Relaxed structures from a DFT study of the reaction SiH3CH3(g) → SiH2CH3* + H* (dissociative adsorption) at the two atoms of one dimer (bare Si and bare Si) on clean Si(001)-2×1, strained by +3.0% in its plane

They can include metastable forms and reference structures, such as a clean host or a free molecule. Learned potentials proposed many of the starting structures, and made any amorphous part.

A slab (CH38Si113), relaxed in r2SCAN+rVV10 with the first 64 atoms held:
152
Lattice="15.836 0 0 0 15.836 0 0 0 27.5" pbc="T T F"
H 1.98 0.826 6
H 5.939 0.826 6
H 9.898 0.826 6
H 13.857 0.826 6
H 1.98 3.134 6
H 5.939 3.134 6
H 9.898 3.134 6
H 13.857 3.134 6
H 1.98 4.785 6
H 5.939 4.785 6
H 9.898 4.785 6
H 13.857 4.785 6
H 1.98 7.093 6
H 5.939 7.093 6
H 9.898 7.093 6
H 13.857 7.093 6
H 1.98 8.743 6
H 5.939 8.743 6
H 9.898 8.743 6
H 13.857 8.743 6
H 1.98 11.052 6
H 5.939 11.052 6
H 9.898 11.052 6
H 13.857 11.052 6
H 1.98 12.703 6
H 5.939 12.703 6
H 9.898 12.703 6
H 13.857 12.703 6
H 1.98 15.011 6
H 5.939 15.011 6
H 9.898 15.011 6
H 13.857 15.011 6
Si 1.98 1.98 6.942
Si 5.939 1.98 6.942
Si 9.898 1.98 6.942
Si 13.857 1.98 6.942
Si 1.98 5.939 6.942
Si 5.939 5.939 6.942
Si 9.898 5.939 6.942
Si 13.857 5.939 6.942
Si 1.98 9.898 6.942
Si 5.939 9.898 6.942
Si 9.898 9.898 6.942
Si 13.857 9.898 6.942
Si 1.98 13.857 6.942
Si 5.939 13.857 6.942
Si 9.898 13.857 6.942
Si 13.857 13.857 6.942
Si 0 1.98 8.273
Si 3.959 1.98 8.273
Si 7.918 1.98 8.273
Si 11.877 1.98 8.273
Si 0 5.939 8.273
Si 3.959 5.939 8.273
Si 7.918 5.939 8.273
Si 11.877 5.939 8.273
Si 0 9.898 8.273
Si 3.959 9.898 8.273
Si 7.918 9.898 8.273
Si 11.877 9.898 8.273
Si 0 13.857 8.273
Si 3.959 13.857 8.273
Si 7.918 13.857 8.273
Si 11.877 13.857 8.273
Si 4.019 0 9.597
Si 7.903 0 9.602
Si 11.934 0 9.599
Si 15.822 0 9.602
Si 3.972 3.96 9.604
Si 7.86 3.962 9.6
Si 11.889 3.96 9.604
Si 15.774 3.96 9.597
Si 4.02 7.918 9.594
Si 7.907 7.918 9.602
Si 11.941 7.917 9.595
Si 15.822 7.918 9.601
Si 3.973 11.876 9.604
Si 7.861 11.875 9.599
Si 11.892 11.877 9.601
Si 15.775 11.876 9.597
Si 2.013 -0.001 10.821
Si 9.926 -0.001 10.826
Si 1.944 3.962 10.823
Si 9.865 3.969 10.829
Si 2.015 7.919 10.816
Si 9.937 7.918 10.819
Si 1.944 11.874 10.823
Si 9.869 11.87 10.824
Si 5.965 -0.001 11.035
Si 13.883 0 11.036
Si 5.911 3.961 11.037
Si 13.829 3.963 11.034
Si 5.964 7.919 11.03
Si 13.885 7.919 11.034
Si 5.912 11.874 11.037
Si 13.83 11.873 11.034
Si 1.979 1.98 12.106
Si 9.895 1.982 12.107
Si 1.977 5.943 12.104
Si 9.902 5.945 12.112
Si 1.979 9.893 12.107
Si 9.908 9.897 12.102
Si 1.979 13.855 12.106
Si 9.894 13.853 12.107
Si 5.938 1.98 12.421
Si 13.856 1.982 12.418
Si 5.938 5.946 12.421
Si 13.845 5.941 12.421
Si 5.941 9.89 12.421
Si 13.846 9.896 12.421
Si 5.939 13.854 12.422
Si 13.856 13.853 12.42
Si 3.83 1.884 13.623
Si 11.748 1.896 13.616
Si 0.128 2.081 13.624
Si 8.043 2.08 13.623
Si 0.12 5.844 13.617
Si 8.058 5.868 13.606
Si 3.826 6.05 13.623
Si 11.748 6.067 13.643
Si 3.832 9.793 13.627
Si 11.747 9.77 13.64
Si 0.121 9.994 13.62
Si 8.067 9.97 13.59
Si 8.044 13.745 13.627
Si 0.128 13.754 13.624
Si 11.746 13.937 13.618
Si 3.83 13.954 13.622
Si 1.005 -0.001 14.333
Si 2.951 3.967 14.326
Si 10.882 3.988 14.319
Si 0.996 7.92 14.334
Si 10.872 11.845 14.321
Si 2.951 11.873 14.331
Si 8.914 15.832 14.33
Si 8.878 7.922 14.505
Si 11.137 -0.001 14.94
Si 8.655 3.977 14.947
Si 3.232 0.001 14.976
Si 0.729 3.966 14.976
Si 3.225 7.922 14.998
Si 8.643 11.847 14.959
Si 0.727 11.871 14.983
Si 11.217 7.919 15.105
H 6.144 9.002 16.01
H 5.936 5.958 16.084
H 8.31 7.924 16.165
Si 6.917 8.078 16.863
C 6.201 6.384 17.053
H 6.905 5.712 17.545
H 5.29 6.447 17.652
H 7.326 8.716 18.135

A slab (CH38Si113), relaxed in r2SCAN+rVV10 with the first 64 atoms held:
152
Lattice="15.836 0 0 0 15.836 0 0 0 27.5" pbc="T T F"
H 1.98 0.826 6
H 5.939 0.826 6
H 9.898 0.826 6
H 13.857 0.826 6
H 1.98 3.134 6
H 5.939 3.134 6
H 9.898 3.134 6
H 13.857 3.134 6
H 1.98 4.785 6
H 5.939 4.785 6
H 9.898 4.785 6
H 13.857 4.785 6
H 1.98 7.093 6
H 5.939 7.093 6
H 9.898 7.093 6
H 13.857 7.093 6
H 1.98 8.743 6
H 5.939 8.743 6
H 9.898 8.743 6
H 13.857 8.743 6
H 1.98 11.052 6
H 5.939 11.052 6
H 9.898 11.052 6
H 13.857 11.052 6
H 1.98 12.703 6
H 5.939 12.703 6
H 9.898 12.703 6
H 13.857 12.703 6
H 1.98 15.011 6
H 5.939 15.011 6
H 9.898 15.011 6
H 13.857 15.011 6
Si 1.98 1.98 6.942
Si 5.939 1.98 6.942
Si 9.898 1.98 6.942
Si 13.857 1.98 6.942
Si 1.98 5.939 6.942
Si 5.939 5.939 6.942
Si 9.898 5.939 6.942
Si 13.857 5.939 6.942
Si 1.98 9.898 6.942
Si 5.939 9.898 6.942
Si 9.898 9.898 6.942
Si 13.857 9.898 6.942
Si 1.98 13.857 6.942
Si 5.939 13.857 6.942
Si 9.898 13.857 6.942
Si 13.857 13.857 6.942
Si 0 1.98 8.273
Si 3.959 1.98 8.273
Si 7.918 1.98 8.273
Si 11.877 1.98 8.273
Si 0 5.939 8.273
Si 3.959 5.939 8.273
Si 7.918 5.939 8.273
Si 11.877 5.939 8.273
Si 0 9.898 8.273
Si 3.959 9.898 8.273
Si 7.918 9.898 8.273
Si 11.877 9.898 8.273
Si 0 13.857 8.273
Si 3.959 13.857 8.273
Si 7.918 13.857 8.273
Si 11.877 13.857 8.273
Si 4.017 0 9.593
Si 7.905 0 9.601
Si 11.934 0 9.597
Si 15.821 0 9.604
Si 3.982 3.958 9.601
Si 7.875 3.961 9.61
Si 11.889 3.957 9.603
Si 15.78 3.956 9.592
Si 4.016 7.918 9.592
Si 7.893 7.918 9.597
Si 11.916 7.918 9.602
Si 15.821 7.918 9.599
Si 3.979 11.877 9.602
Si 7.872 11.876 9.609
Si 11.889 11.879 9.603
Si 15.78 11.88 9.593
Si 2.013 0 10.821
Si 9.929 0 10.823
Si 1.951 3.953 10.812
Si 2.011 7.918 10.818
Si 9.903 7.919 10.835
Si 1.949 11.879 10.818
Si 9.881 3.952 10.856
Si 9.879 11.886 10.854
Si 5.96 0.001 11.024
Si 13.881 0.001 11.036
Si 13.834 3.948 11.021
Si 5.918 3.961 11.038
Si 5.953 7.918 11.028
Si 13.874 7.92 11.021
Si 5.917 11.875 11.038
Si 13.834 11.889 11.021
Si 1.977 1.98 12.105
Si 9.903 1.964 12.118
Si 1.985 5.933 12.091
Si 9.858 5.948 12.122
Si 1.979 9.898 12.103
Si 9.857 9.892 12.12
Si 1.978 13.855 12.105
Si 9.904 13.872 12.117
Si 5.932 1.973 12.412
Si 13.852 1.979 12.424
Si 5.942 5.944 12.418
Si 13.877 5.931 12.39
Si 5.942 9.891 12.418
Si 13.875 9.907 12.391
Si 5.932 13.864 12.411
Si 13.852 13.859 12.425
Si 3.83 1.882 13.623
Si 11.753 1.857 13.639
Si 8.032 2.049 13.615
Si 0.125 2.08 13.623
Si 0.14 5.828 13.604
Si 11.768 5.929 13.577
Si 3.832 6.031 13.611
Si 8.035 5.957 13.63
Si 3.833 9.801 13.613
Si 8.036 9.88 13.63
Si 11.767 9.915 13.571
Si 0.129 10.001 13.619
Si 0.125 13.761 13.62
Si 8.033 13.788 13.612
Si 3.83 13.958 13.622
Si 11.752 13.981 13.64
Si 1.006 0.003 14.331
Si 8.939 0.001 14.327
Si 10.824 3.904 14.288
Si 2.947 3.957 14.332
Si 1.003 7.915 14.311
Si 2.951 11.879 14.328
Si 10.823 11.936 14.289
Si 10.822 7.924 14.452
Si 8.613 3.984 14.87
Si 8.519 7.918 14.882
Si 8.613 11.854 14.868
Si 3.23 0.002 14.979
Si 11.165 0.002 15.028
Si 0.716 3.959 14.988
Si 3.222 7.916 14.954
Si 0.724 11.881 14.98
H 14.061 6.508 15.879
H 11.508 8.093 16.104
H 14.42 8.018 16.736
C 13.934 7.044 16.822
Si 12.141 7.239 17.233
H 11.361 5.985 17.253
H 14.448 6.473 17.599
H 11.88 8.069 18.432

A slab (CH38Si113), relaxed in r2SCAN+rVV10 with the first 64 atoms held:
152
Lattice="15.836 0 0 0 15.836 0 0 0 27.5" pbc="T T F"
H 1.98 0.826 6
H 5.939 0.826 6
H 9.898 0.826 6
H 13.857 0.826 6
H 1.98 3.134 6
H 5.939 3.134 6
H 9.898 3.134 6
H 13.857 3.134 6
H 1.98 4.785 6
H 5.939 4.785 6
H 9.898 4.785 6
H 13.857 4.785 6
H 1.98 7.093 6
H 5.939 7.093 6
H 9.898 7.093 6
H 13.857 7.093 6
H 1.98 8.743 6
H 5.939 8.743 6
H 9.898 8.743 6
H 13.857 8.743 6
H 1.98 11.052 6
H 5.939 11.052 6
H 9.898 11.052 6
H 13.857 11.052 6
H 1.98 12.703 6
H 5.939 12.703 6
H 9.898 12.703 6
H 13.857 12.703 6
H 1.98 15.011 6
H 5.939 15.011 6
H 9.898 15.011 6
H 13.857 15.011 6
Si 1.98 1.98 6.942
Si 5.939 1.98 6.942
Si 9.898 1.98 6.942
Si 13.857 1.98 6.942
Si 1.98 5.939 6.942
Si 5.939 5.939 6.942
Si 9.898 5.939 6.942
Si 13.857 5.939 6.942
Si 1.98 9.898 6.942
Si 5.939 9.898 6.942
Si 9.898 9.898 6.942
Si 13.857 9.898 6.942
Si 1.98 13.857 6.942
Si 5.939 13.857 6.942
Si 9.898 13.857 6.942
Si 13.857 13.857 6.942
Si 0 1.98 8.273
Si 3.959 1.98 8.273
Si 7.918 1.98 8.273
Si 11.877 1.98 8.273
Si 0 5.939 8.273
Si 3.959 5.939 8.273
Si 7.918 5.939 8.273
Si 11.877 5.939 8.273
Si 0 9.898 8.273
Si 3.959 9.898 8.273
Si 7.918 9.898 8.273
Si 11.877 9.898 8.273
Si 0 13.857 8.273
Si 3.959 13.857 8.273
Si 7.918 13.857 8.273
Si 11.877 13.857 8.273
Si 4.017 0 9.592
Si 7.905 0 9.6
Si 11.935 0 9.597
Si 15.821 0 9.604
Si 3.979 3.959 9.603
Si 7.872 3.96 9.608
Si 11.889 3.957 9.603
Si 15.781 3.956 9.593
Si 4.015 7.918 9.593
Si 7.893 7.918 9.597
Si 11.918 7.918 9.602
Si 15.821 7.918 9.6
Si 3.979 11.877 9.602
Si 7.871 11.876 9.608
Si 11.89 11.879 9.602
Si 15.781 11.88 9.592
Si 2.013 0 10.82
Si 9.929 -0.001 10.821
Si 1.949 3.957 10.818
Si 2.011 7.918 10.821
Si 9.904 7.918 10.833
Si 1.95 11.88 10.818
Si 9.879 11.885 10.849
Si 9.879 3.951 10.85
Si 5.96 0 11.024
Si 13.881 0.001 11.036
Si 13.834 3.948 11.022
Si 5.918 3.962 11.04
Si 5.953 7.919 11.028
Si 13.875 7.919 11.023
Si 5.917 11.874 11.039
Si 13.835 11.889 11.021
Si 1.978 1.98 12.105
Si 9.904 1.965 12.116
Si 1.98 5.936 12.102
Si 9.859 5.943 12.118
Si 1.98 9.9 12.102
Si 9.858 9.893 12.117
Si 1.978 13.856 12.104
Si 9.903 13.87 12.115
Si 5.93 1.973 12.411
Si 13.853 1.978 12.424
Si 5.941 5.947 12.42
Si 13.878 5.93 12.392
Si 5.943 9.891 12.42
Si 13.878 9.907 12.393
Si 5.931 13.864 12.41
Si 13.854 13.858 12.424
Si 3.829 1.88 13.622
Si 11.752 1.855 13.639
Si 8.031 2.047 13.61
Si 0.126 2.078 13.623
Si 0.132 5.832 13.62
Si 11.769 5.926 13.57
Si 3.833 6.036 13.616
Si 8.038 5.961 13.629
Si 3.833 9.801 13.615
Si 8.04 9.88 13.628
Si 11.767 9.914 13.572
Si 0.132 10.004 13.62
Si 0.127 13.759 13.621
Si 8.031 13.785 13.612
Si 3.829 13.958 13.622
Si 11.751 13.98 13.637
Si 1.008 0.001 14.331
Si 10.832 3.905 14.294
Si 2.951 3.959 14.33
Si 1 7.918 14.321
Si 2.951 11.879 14.328
Si 10.821 11.934 14.29
Si 8.94 15.834 14.329
Si 10.833 7.918 14.452
Si 8.619 3.984 14.854
Si 8.529 7.92 14.886
Si 8.609 11.854 14.874
Si 3.232 0.001 14.983
Si 11.166 -0.001 15.031
Si 0.724 3.955 14.986
Si 3.221 7.919 14.961
Si 0.724 11.881 14.985
H 11.666 7.912 16.035
H 9.529 9.685 17.424
Si 11.232 7.904 17.532
H 10.366 6.717 17.672
H 11.146 10.354 17.704
C 10.47 9.534 17.953
H 12.547 7.691 18.188
H 10.275 9.574 19.028
